Relaxed surfaces of Bi2TeO6 (P212121)

Miller indices refer to the conventional cell with roughly a = 5.4 Å, b = 9.3 Å, c = 10.4 Å. A slab's termination, or an adsorbate's site, needn't be the most stable one. Unless it was free, the lattice is the bulk crystal's, which may come from another functional.

A (101) slab (16 Bi, 48 O and 8 Te atoms), relaxed in r2SCAN with the first 30 atoms held:
72
Lattice="9.4899 0 0 0 11.4914 0 0 0 23.9825" pbc="T T F"
Te 4.726 0.534 10.276
O 3.292 1.803 10.258
O 5.156 4.568 10.289
O 8.117 4.924 10.311
O 6.118 10.718 10.337
Bi 8.51 7.195 10.453
O 9.079 10.931 10.624
Bi 0.98 1.34 10.654
O 1.197 3.942 10.687
O 6.198 7.115 11.058
Bi 6.691 3.176 11.336
O 3.548 10.939 11.365
O 3.682 6.508 11.608
Bi 2.799 8.767 11.621
O 5.457 1.287 11.935
O 0.712 6.801 12.047
O 8.427 1.58 12.374
Bi 7.544 10.812 12.361
Bi 1.946 4.911 12.647
O 8.293 8.64 12.617
O 1.453 0.972 12.925
O 5.942 4.145 13.296
Bi 5.725 6.747 13.328
O 4.334 8.648 13.358
Bi 3.765 0.892 13.529
O 1.373 8.861 13.645
O 3.372 3.163 13.671
O 0.411 3.52 13.693
O 8.037 6.284 13.725
Te 9.471 7.554 13.706
O 0.455 9.23 7.302
O 8.353 4.004 7.648
Bi 7.467 1.932 7.86
O 8.067 11.328 7.938
Bi 1.757 7.675 8.062
O 1.492 3.552 8.163
O 5.802 6.912 8.483
Bi 5.769 9.418 8.565
O 4.399 11.327 8.575
O 1.262 0.007 8.793
Bi 3.555 3.58 8.787
O 0.361 6.152 8.782
Te 9.372 10.245 8.823
O 3.258 5.747 8.986
Te 9.488 4.243 9.133
O 7.917 8.982 9.12
O 5.915 1.96 9.473
O 8.714 2.394 9.552
O 4.029 8.339 9.707
O 1.036 8.722 9.755
Te 4.774 6.467 9.968
Te 0.029 1.621 14.015
O 5.781 10.856 14.228
O 8.774 11.24 14.276
O 3.969 5.693 14.43
O 1.17 6.127 14.51
Te 4.743 3.844 14.85
O 3.172 10.597 14.863
O 8.003 2.34 14.996
O 5.106 1.935 15.2
Bi 8.3 4.508 15.195
O 6.007 8.081 15.19
Te 4.627 9.334 15.159
O 9.144 8.252 15.408
Bi 1.024 10.161 15.417
O 1.057 1.176 15.5
O 6.237 4.535 15.819
Bi 6.502 0.413 15.92
O 3.322 8.251 16.045
Bi 2.722 6.155 16.123
O 3.608 4.083 16.335
O 5.2 10.349 16.681

A (101) slab (16 Bi, 48 O and 8 Te atoms), relaxed in r2SCAN with the first 36 atoms held:
72
Lattice="9.4899 0 0 0 11.4914 0 0 0 23.9825" pbc="T T F"
O 0.455 9.23 6.052
O 8.353 4.004 6.398
Bi 7.467 1.932 6.61
O 8.067 11.328 6.688
Bi 1.757 7.675 6.812
O 1.492 3.552 6.913
O 5.802 6.912 7.233
Bi 5.769 9.418 7.315
O 4.399 11.327 7.325
O 1.262 0.007 7.543
Bi 3.555 3.58 7.537
O 0.361 6.152 7.532
Te 9.372 10.245 7.573
O 3.258 5.747 7.736
Te 9.488 4.243 7.883
O 7.917 8.982 7.87
O 5.915 1.96 8.223
O 8.714 2.394 8.302
O 4.029 8.339 8.457
O 1.036 8.722 8.505
Te 4.774 6.467 8.718
Te 4.726 0.534 9.026
O 3.292 1.803 9.008
O 5.156 4.568 9.039
O 8.117 4.924 9.061
O 6.118 10.718 9.087
Bi 8.51 7.195 9.203
Bi 0.98 1.34 9.404
O 1.197 3.942 9.437
O 9.079 10.931 9.374
O 6.198 7.115 9.808
Bi 6.691 3.176 10.086
O 3.548 10.939 10.115
O 3.682 6.508 10.358
Bi 2.799 8.767 10.371
O 5.457 1.287 10.685
O 0.674 6.723 10.931
Bi 7.591 10.753 11.111
O 8.376 1.427 11.196
Bi 2.006 4.894 11.367
O 1.458 1.049 11.589
O 8.105 8.315 11.575
O 4.487 8.717 11.972
O 5.981 4.08 12.081
Bi 3.648 1.046 12.239
Bi 5.959 6.96 12.175
O 1.236 8.937 12.323
O 3.419 3.33 12.494
O 0.306 3.464 12.524
Te 0.012 7.45 12.617
Te 0.026 1.544 12.791
O 8.222 6 12.818
O 5.836 10.934 12.984
O 8.899 11.139 12.999
O 4.245 5.822 13.29
O 1.395 6.119 13.308
O 3.137 10.628 13.318
Te 4.866 3.918 13.639
Te 4.618 9.471 13.798
O 8.042 2.172 13.866
O 5.056 1.973 13.982
O 6.023 8.255 14.001
O 1.198 1.147 14.176
Bi 8.493 4.343 14.206
Bi 1.12 10.121 14.171
O 9.292 8.161 14.319
O 3.262 8.394 14.596
Bi 6.399 0.51 14.742
O 6.405 4.417 14.655
Bi 2.889 6.233 14.902
O 3.728 4.163 15.124
O 4.958 10.497 15.365

A (101) slab (16 Bi, 48 O and 8 Te atoms), relaxed in HSE06+D4 with the first 36 atoms held:
72
Lattice="9.4899 0 0 0 11.4914 0 0 0 23.9825" pbc="T T F"
O 0.455 9.23 6.052
O 8.353 4.004 6.398
Bi 7.467 1.932 6.61
O 8.067 11.328 6.688
Bi 1.757 7.675 6.812
O 1.492 3.552 6.913
O 5.802 6.912 7.233
Bi 5.769 9.418 7.315
O 4.399 11.327 7.325
O 1.262 0.007 7.543
Bi 3.555 3.58 7.537
O 0.361 6.152 7.532
Te 9.372 10.245 7.573
O 3.258 5.747 7.736
Te 9.488 4.243 7.883
O 7.917 8.982 7.87
O 5.915 1.96 8.223
O 8.714 2.394 8.302
O 4.029 8.339 8.457
O 1.036 8.722 8.505
Te 4.774 6.467 8.718
Te 4.726 0.534 9.026
O 3.292 1.803 9.008
O 5.156 4.568 9.039
O 8.117 4.924 9.061
O 6.118 10.718 9.087
Bi 8.51 7.195 9.203
Bi 0.98 1.34 9.404
O 1.197 3.942 9.437
O 9.079 10.931 9.374
O 6.198 7.115 9.808
Bi 6.691 3.176 10.086
O 3.548 10.939 10.115
O 3.682 6.508 10.358
Bi 2.799 8.767 10.371
O 5.457 1.287 10.685
O 0.68 6.715 10.883
Bi 7.603 10.762 11.072
O 8.371 1.411 11.173
Bi 2.04 4.924 11.296
O 8.129 8.287 11.536
O 1.45 1.062 11.554
O 4.504 8.712 11.92
O 5.994 4.093 12.015
Bi 5.989 6.989 12.15
Bi 3.633 1.052 12.184
O 1.234 8.912 12.261
O 3.457 3.353 12.377
O 0.283 3.434 12.493
Te 0.027 7.426 12.563
Te 0.02 1.531 12.753
O 8.26 5.981 12.777
O 5.824 10.941 12.934
O 8.932 11.123 12.923
O 4.283 5.83 13.229
O 1.428 6.136 13.24
O 3.131 10.61 13.212
Te 4.869 3.924 13.548
Te 4.612 9.489 13.723
O 8.042 2.133 13.828
O 5.052 1.992 13.889
O 6.025 8.3 13.942
O 1.194 1.13 14.121
Bi 8.494 4.31 14.14
Bi 1.122 10.106 14.081
O 9.308 8.152 14.248
O 3.279 8.394 14.503
O 6.408 4.392 14.557
Bi 6.355 0.529 14.675
Bi 2.92 6.242 14.809
O 3.712 4.158 15.004
O 4.912 10.527 15.279
